Relaxed surfaces of Y9CN5F6 (Cm)

Miller indices refer to the conventional cell with roughly a = 6.1 Å, b = 10.7 Å, c = 9.5 Å, beta = 102.5°. A slab's termination, or an adsorbate's site, needn't be the most stable one. Unless it was free, the lattice is the bulk crystal's, which may come from another functional.

A (001) slab (2 C, 12 F, 10 N and 18 Y atoms), relaxed in r2SCAN with the first 18 atoms held:
42
Lattice="6.1239 0 0 -3.0579 5.3057 0 0 0 32.3261" pbc="T T F"
N 4.082 0.002 13.091
N 1.021 1.768 13.091
N -2.036 3.538 13.091
Y 2.042 0.001 14.29
Y -1.019 1.769 14.29
Y 2.044 3.538 14.281
F 3.061 1.772 15.408
F 0.006 3.537 15.408
F 3.066 5.305 15.408
F 2.043 0.001 16.918
F -1.02 1.771 16.918
F 2.046 3.541 16.922
Y 0.005 0.008 18.111
Y 3.058 1.772 18.111
Y 0.008 3.534 18.111
N 4.084 0.002 19.345
N -2.037 3.54 19.345
C 1.023 1.771 19.378
F 0 0 7.649
F 3.063 1.769 7.648
F 0.003 3.538 7.648
Y 1.026 1.775 8.834
Y 4.077 3.537 8.834
Y 1.028 5.298 8.834
N 2.041 0 10.082
N -1.019 1.768 10.082
C 2.044 3.537 10.118
Y 0.002 0.004 11.553
Y 3.066 1.765 11.553
Y -0.002 3.537 11.553
Y 5.101 1.772 20.825
Y 2.048 3.545 20.826
Y -1.012 5.304 20.825
N 0.002 0.003 22.361
N 3.067 1.773 22.361
N 0.004 3.542 22.361
Y 4.085 0.004 23.548
Y 1.024 1.772 23.541
Y -2.036 3.541 23.548
F 2.042 0.006 24.734
F -1.015 1.772 24.734
F 2.045 3.539 24.734

A (13-1) slab (4 C, 24 F, 20 N and 36 Y atoms), relaxed in r2SCAN with the first 36 atoms held:
84
Lattice="10.1301 0 0 -3.7102 9.9417 0 0 0 28.5866" pbc="T T F"
F 4.756 1.771 11.962
F 3.52 5.081 11.961
F 2.284 8.398 11.966
C 9.215 1.543 12.106
N 7.948 4.845 12.113
N 6.711 8.16 12.113
Y 1.235 0.453 12.793
Y -0.004 3.773 12.793
Y -1.241 7.083 12.787
N 2.225 2.711 13.46
N 0.988 6.024 13.457
N -0.25 9.341 13.457
F 6.551 2.438 13.633
F 5.315 5.75 13.63
F 4.082 9.063 13.632
Y 4.147 1.54 14.197
Y 2.91 4.854 14.197
Y 1.665 8.165 14.199
Y 8.466 1.261 14.366
Y 7.23 4.581 14.376
Y 5.997 7.885 14.375
F 5.994 0.338 14.951
F 4.757 3.656 14.956
F 3.52 6.97 14.952
N 0.291 0.103 15.103
N -0.946 3.417 15.103
C -2.152 6.742 15.096
Y 1.233 2.341 15.777
Y -0.001 5.652 15.783
Y -1.241 8.972 15.783
N 3.462 1.281 16.448
N 2.224 4.598 16.447
N 0.988 7.911 16.45
F 7.788 1.007 16.62
F 6.555 4.321 16.622
F 5.315 7.637 16.623
F 6.078 2.216 7.2
F 3.582 8.923 7.195
F 4.618 5.49 7.349
Y 7.49 0.899 8.338
Y 6.209 4.208 8.317
Y 4.98 7.502 8.317
N 8.022 2.966 9.246
C 6.817 6.311 9.221
N 5.536 9.627 9.247
Y 0.046 1.901 9.955
Y -1.203 5.212 9.971
Y -2.438 8.523 9.971
F 6.336 0.469 10.19
F 5.081 3.752 10.196
F 3.833 7.111 10.199
N 2.17 0.81 10.609
N 0.935 4.114 10.611
N -0.299 7.435 10.608
Y 2.854 2.947 11.204
Y 1.617 6.264 11.206
Y 0.379 9.572 11.21
Y 7.183 2.676 11.376
Y 5.94 5.984 11.356
Y 4.712 9.296 11.377
Y 5.453 0.141 17.2
Y 4.202 3.449 17.205
Y 2.978 6.761 17.202
Y 8.511 3.168 17.363
Y 7.287 6.483 17.357
Y 6.04 9.79 17.364
C 0.348 2.01 17.987
N -0.886 5.34 17.971
N -2.113 8.628 17.971
F 6.213 2.308 18.365
F 4.954 5.621 18.354
F 3.743 8.93 18.372
Y 2.439 0.894 18.596
Y 1.192 4.222 18.598
Y -0.035 7.53 18.557
N 3.383 3.136 19.323
N 2.12 6.462 19.314
N 0.901 9.754 19.303
Y 5.108 1.899 20.249
Y 3.865 5.205 20.248
Y 2.624 8.523 20.251
F 5.337 3.873 21.316
F 4.081 7.174 21.326
F 6.473 0.52 21.395

A (13-3) slab (5 C, 30 F, 25 N and 45 Y atoms), relaxed in r2SCAN with the first 21 atoms held:
105
Lattice="10.6115 0 0 3.5465 12.3531 0 0 0 25.0504" pbc="T T F"
Y 5.315 9.471 12.245
Y 12.389 9.471 12.245
N 3.546 7.897 12.273
N 7.081 7.895 12.271
N 10.622 7.895 12.271
Y 8.852 9.464 12.251
F 3.546 10.986 12.274
F 7.087 10.982 12.27
F 10.62 10.983 12.271
Y 1.772 6.072 12.521
Y 5.316 6.072 12.521
Y 8.849 6.068 12.517
C 3.543 4.309 12.711
N 7.079 4.285 12.732
N 10.617 4.285 12.732
F 3.541 1.113 12.804
F 7.076 1.115 12.806
F 10.617 1.117 12.804
Y 1.779 2.686 12.785
Y 5.305 2.686 12.786
Y 8.848 2.68 12.778
F 7.083 6.806 7.533
F 3.526 9.83 7.474
F 10.645 9.818 7.495
F 3.54 6.837 7.585
F 10.617 6.83 7.584
Y 1.775 5.297 7.759
Y 5.31 5.301 7.754
Y 8.849 5.292 7.76
N 3.544 3.774 7.878
N 7.078 3.771 7.882
N 10.616 3.77 7.88
F 7.085 9.56 8.026
Y 1.772 2.062 8.086
Y 5.31 2.064 8.087
Y 8.847 2.062 8.089
C 3.539 0.26 8.215
Y 5.312 11.007 8.247
Y 8.858 11.007 8.249
Y 12.392 11.033 8.224
N 7.104 0.253 8.306
N 10.588 0.255 8.308
F 12.392 8.979 9.675
F 5.203 8.992 9.785
F 8.957 8.994 9.791
Y 3.535 7.375 9.926
Y 10.628 7.382 9.918
Y 7.081 7.453 9.862
N 1.774 5.828 9.971
N 5.329 5.865 9.962
N 8.833 5.864 9.965
Y 3.542 4.052 10.29
Y 7.075 4.073 10.305
Y 10.622 4.058 10.308
Y 3.54 0.629 10.524
N 1.772 2.221 10.464
N 5.311 2.221 10.464
C 8.845 2.25 10.465
F 5.323 11.386 10.478
F 8.85 11.39 10.477
F 12.391 11.354 10.456
Y 7.083 0.637 10.553
Y 10.608 0.635 10.555
N 5.321 9.987 14.541
N 8.852 9.984 14.549
N 12.385 9.982 14.537
Y 3.548 11.551 14.494
Y 7.082 11.566 14.479
Y 10.623 11.563 14.481
F 1.772 0.787 14.621
F 5.309 0.793 14.622
F 8.843 0.775 14.616
Y 3.544 8.102 14.737
Y 7.075 8.099 14.721
Y 10.629 8.097 14.721
N 5.315 6.342 15.042
N 12.384 6.341 15.044
C 8.851 6.351 15.011
Y 3.544 4.772 15.13
Y 7.084 4.768 15.133
Y 10.615 4.765 15.134
F 1.795 3.146 15.498
F 5.297 3.148 15.508
F 8.843 3.134 15.473
N 7.097 11.916 16.718
N 10.609 11.918 16.72
N 3.549 11.953 16.722
Y 1.769 1.162 16.85
Y 8.85 1.16 16.843
Y 5.306 1.151 16.856
Y 5.327 10.098 16.94
Y 8.851 10.075 16.902
Y 12.377 10.097 16.94
C 3.545 8.454 17.138
N 7.097 8.451 17.116
N 10.606 8.451 17.117
Y 5.316 6.852 17.284
Y 8.851 6.854 17.275
Y 12.386 6.852 17.286
F 3.546 5.314 17.464
F 7.091 5.323 17.474
F 10.61 5.326 17.475
F 10.613 2.303 17.633
F 3.538 2.246 17.701
F 7.08 2.265 17.667

A (100) slab (4 C, 24 F, 20 N and 36 Y atoms), relaxed in r2SCAN with the first 36 atoms held:
84
Lattice="9.4899 0 0 0 10.6045 0 0 0 28.5973" pbc="T T F"
F 5.673 0 11.97
F 5.671 3.533 11.967
F 5.671 7.071 11.967
N 1.713 1.769 12.142
N 1.714 5.302 12.139
N 1.713 8.836 12.142
Y 9.486 0 12.812
Y 9.487 3.532 12.806
Y 9.487 7.073 12.806
N 7.822 1.767 13.486
C 7.854 5.302 13.494
N 7.822 8.837 13.486
F 3.757 0 13.635
F 3.757 3.538 13.637
F 3.757 7.066 13.637
Y 6.396 0 14.225
Y 6.397 3.541 14.216
Y 6.397 7.064 14.216
Y 2.446 1.767 14.393
Y 2.438 5.302 14.392
Y 2.446 8.837 14.393
F 5.013 1.769 14.959
F 5.015 5.302 14.963
F 5.013 8.836 14.959
N 1.055 0 15.131
N 1.055 3.533 15.134
N 1.055 7.071 15.134
Y 8.829 1.771 15.798
Y 8.828 5.302 15.804
Y 8.829 8.834 15.798
C 7.195 0 16.486
N 7.163 3.535 16.479
N 7.163 7.07 16.479
F 3.098 1.764 16.63
F 3.099 5.302 16.627
F 3.098 8.84 16.63
F 4.294 0 7.204
F 4.348 3.536 7.258
F 4.348 7.068 7.258
Y 3.47 1.763 8.339
Y 3.453 5.302 8.339
Y 3.47 8.842 8.339
N 2.295 0 9.278
N 2.268 3.542 9.275
N 2.268 7.062 9.275
Y 0.62 1.775 9.993
Y 0.617 5.302 10.03
Y 0.62 8.829 9.993
F 4.65 1.782 10.223
F 4.633 5.302 10.226
F 4.65 8.823 10.223
C 8.542 0 10.604
N 8.549 3.549 10.619
N 8.549 7.055 10.619
Y 7.103 1.77 11.226
Y 7.114 5.302 11.233
Y 7.103 8.834 11.226
Y 3.17 0 11.386
Y 3.176 3.534 11.387
Y 3.176 7.071 11.387
Y 5.688 1.772 17.215
Y 5.678 5.302 17.236
Y 5.688 8.832 17.215
Y 1.725 0 17.383
Y 1.728 3.537 17.386
Y 1.728 7.068 17.386
N 0.339 1.762 17.983
N 0.341 5.302 17.982
N 0.339 8.842 17.983
F 4.117 0 18.404
F 4.099 3.511 18.392
F 4.099 7.093 18.392
Y 8.221 0 18.636
Y 8.209 3.537 18.62
Y 8.209 7.068 18.62
N 6.574 1.75 19.346
N 6.574 8.855 19.346
C 6.616 5.302 19.371
Y 5.353 0 20.253
Y 5.311 3.545 20.275
Y 5.311 7.059 20.275
F 4.271 5.302 21.245
F 4.489 1.726 21.392
F 4.489 8.879 21.392

A (101) slab (5 C, 30 F, 25 N and 45 Y atoms), relaxed in r2SCAN with the first 21 atoms held:
105
Lattice="10.6045 0 0 0 12.353 0 0 0 25.0559" pbc="T T F"
F 3.533 5.369 12.248
F 7.071 5.369 12.248
F 0 5.369 12.252
Y 1.762 6.94 12.269
Y 5.302 6.934 12.276
Y 8.843 6.94 12.269
N 3.535 8.54 12.32
N 7.07 8.54 12.32
C 0 8.564 12.342
Y 1.771 10.327 12.532
Y 5.302 10.323 12.537
Y 8.834 10.327 12.532
Y 1.767 1.372 12.808
Y 5.302 1.366 12.803
Y 8.837 1.372 12.808
F 0 2.887 12.78
F 3.538 2.885 12.782
F 7.066 2.885 12.782
N 3.533 12.149 12.783
N 7.071 12.149 12.783
N 0 12.151 12.78
F 0 6.532 7.375
F 3.535 6.519 7.385
F 7.07 6.519 7.385
F 0 9.57 7.588
F 3.543 9.576 7.579
F 7.061 9.576 7.579
Y 1.77 11.106 7.769
Y 5.302 11.107 7.777
Y 8.834 11.106 7.769
C 0 0.355 7.916
N 3.55 0.351 7.935
N 7.055 0.351 7.935
Y 1.778 1.999 8.113
Y 8.826 1.999 8.113
Y 5.302 1.974 8.151
Y 1.76 5.415 8.202
Y 5.302 5.403 8.202
Y 8.844 5.415 8.202
N 3.545 3.818 8.332
N 7.059 3.818 8.332
N 0 3.85 8.334
F 1.754 7.4 9.555
F 5.302 7.39 9.567
F 8.851 7.4 9.555
Y 0 9.026 9.922
Y 3.539 9.02 9.92
Y 7.066 9.02 9.92
N 1.77 10.595 10.011
C 5.302 10.606 10.041
N 8.834 10.595 10.011
Y 0 0.003 10.316
Y 3.528 -0.001 10.332
Y 7.077 -0.001 10.332
F 1.77 5.042 10.431
F 5.302 5.035 10.434
F 8.834 5.042 10.431
N 1.771 1.887 10.512
N 5.302 1.881 10.507
N 8.833 1.887 10.512
Y 0 3.455 10.562
Y 3.532 3.464 10.571
Y 7.073 3.464 10.571
Y 0 4.884 14.53
Y 3.542 4.89 14.501
Y 7.063 4.89 14.501
F 1.762 3.289 14.577
F 5.302 3.254 14.601
F 8.842 3.289 14.577
N 1.766 6.477 14.589
C 5.302 6.503 14.589
N 8.838 6.477 14.589
Y 3.53 8.313 14.746
Y 7.074 8.313 14.746
Y 0 8.324 14.766
N 1.753 10.12 15.093
N 5.302 10.081 15.078
N 8.852 10.12 15.093
Y 3.544 11.637 15.135
Y 7.06 11.637 15.135
Y 0 11.701 15.186
F 1.87 0.894 15.269
F 8.735 0.894 15.269
F 5.302 0.882 15.381
N 3.562 4.51 16.748
N 7.043 4.51 16.748
Y 1.771 2.909 16.809
Y 5.302 2.934 16.831
Y 8.834 2.909 16.809
C 0 4.517 16.839
F 0 1.468 17.045
Y 1.767 6.319 16.967
Y 5.302 6.314 16.967
Y 8.838 6.319 16.967
N 0 8.03 17.174
N 3.533 8.025 17.174
N 7.072 8.025 17.174
Y 5.302 9.545 17.29
Y 1.767 9.556 17.301
Y 8.837 9.556 17.301
F 0 11.067 17.521
F 3.541 11.087 17.47
F 7.064 11.087 17.47
F 3.557 1.724 17.571
F 7.048 1.724 17.571

A (130) slab (4 C, 24 F, 20 N and 36 Y atoms), relaxed in r2SCAN with the first 48 atoms held:
84
Lattice="9.4899 0 0 1.9749 10.4261 0 0 0 31.3716" pbc="T T F"
N 1.714 3.273 12.304
N 2.372 6.747 12.307
N 3.03 10.221 12.304
C 7.854 2.107 12.993
N 8.48 5.588 12.989
N 9.138 9.064 12.99
Y 2.438 1.334 13.45
Y 3.105 4.807 13.451
Y 3.763 8.283 13.451
F 5.015 0.842 13.74
F 5.671 4.321 13.74
F 6.329 7.795 13.737
Y 8.828 0.117 14.168
Y 9.487 3.6 14.168
Y 10.146 7.072 14.162
F 3.757 2.88 14.585
F 4.415 6.359 14.591
F 5.074 9.835 14.587
Y 6.397 2.38 14.878
Y 7.055 5.862 14.888
Y 7.712 9.326 14.887
N 1.713 5.068 15.348
N 2.372 8.546 15.348
N 1.055 1.594 15.351
N 7.163 0.435 16.033
N 7.822 3.911 16.033
C 8.512 7.38 16.037
Y 2.446 3.13 16.494
Y 3.096 6.607 16.493
Y 3.763 10.081 16.494
F 5.013 2.642 16.781
F 5.673 6.115 16.784
F 6.329 9.594 16.783
Y 8.829 1.919 17.206
Y 9.486 5.39 17.212
Y 10.146 8.873 17.212
F 3.098 1.206 17.634
F 3.757 4.682 17.63
F 4.415 8.153 17.629
Y 5.739 0.709 17.931
Y 6.396 4.173 17.931
Y 7.055 7.653 17.921
N 1.055 3.393 18.391
N 1.713 6.867 18.394
N 2.372 10.341 18.392
C 7.195 2.227 19.08
N 7.822 5.708 19.077
N 8.48 9.184 19.077
F 6.427 0.616 7.592
F 7.077 4.014 7.59
F 7.481 7.577 7.69
Y 7.295 2.212 8.899
Y 7.913 5.707 8.874
Y 8.568 9.159 8.874
N 7.914 0.312 10.079
N 8.565 3.755 10.08
C 9.284 7.235 10.06
F 5.779 2.499 10.498
F 6.431 5.976 10.538
F 7.09 9.452 10.537
Y 9.573 1.78 11.264
Y 10.234 5.256 11.256
Y 10.893 8.73 11.255
Y 6.467 0.571 11.839
Y 7.125 4.043 11.839
Y 7.794 7.518 11.813
Y 1.703 1.471 19.539
Y 2.373 4.942 19.537
Y 3.032 8.417 19.535
Y 8.092 0.238 20.119
Y 8.756 3.75 20.119
Y 9.42 7.206 20.062
F 3.033 3.022 20.843
F 3.694 6.491 20.847
F 4.359 9.963 20.838
N 9.804 1.732 21.32
N 10.441 5.219 21.3
N 11.099 8.68 21.3
Y 1.562 3.294 22.487
Y 2.2 6.775 22.482
Y 2.883 10.248 22.485
F 3.125 8.398 23.749
F 1.822 1.446 23.755
F 2.458 4.929 23.754
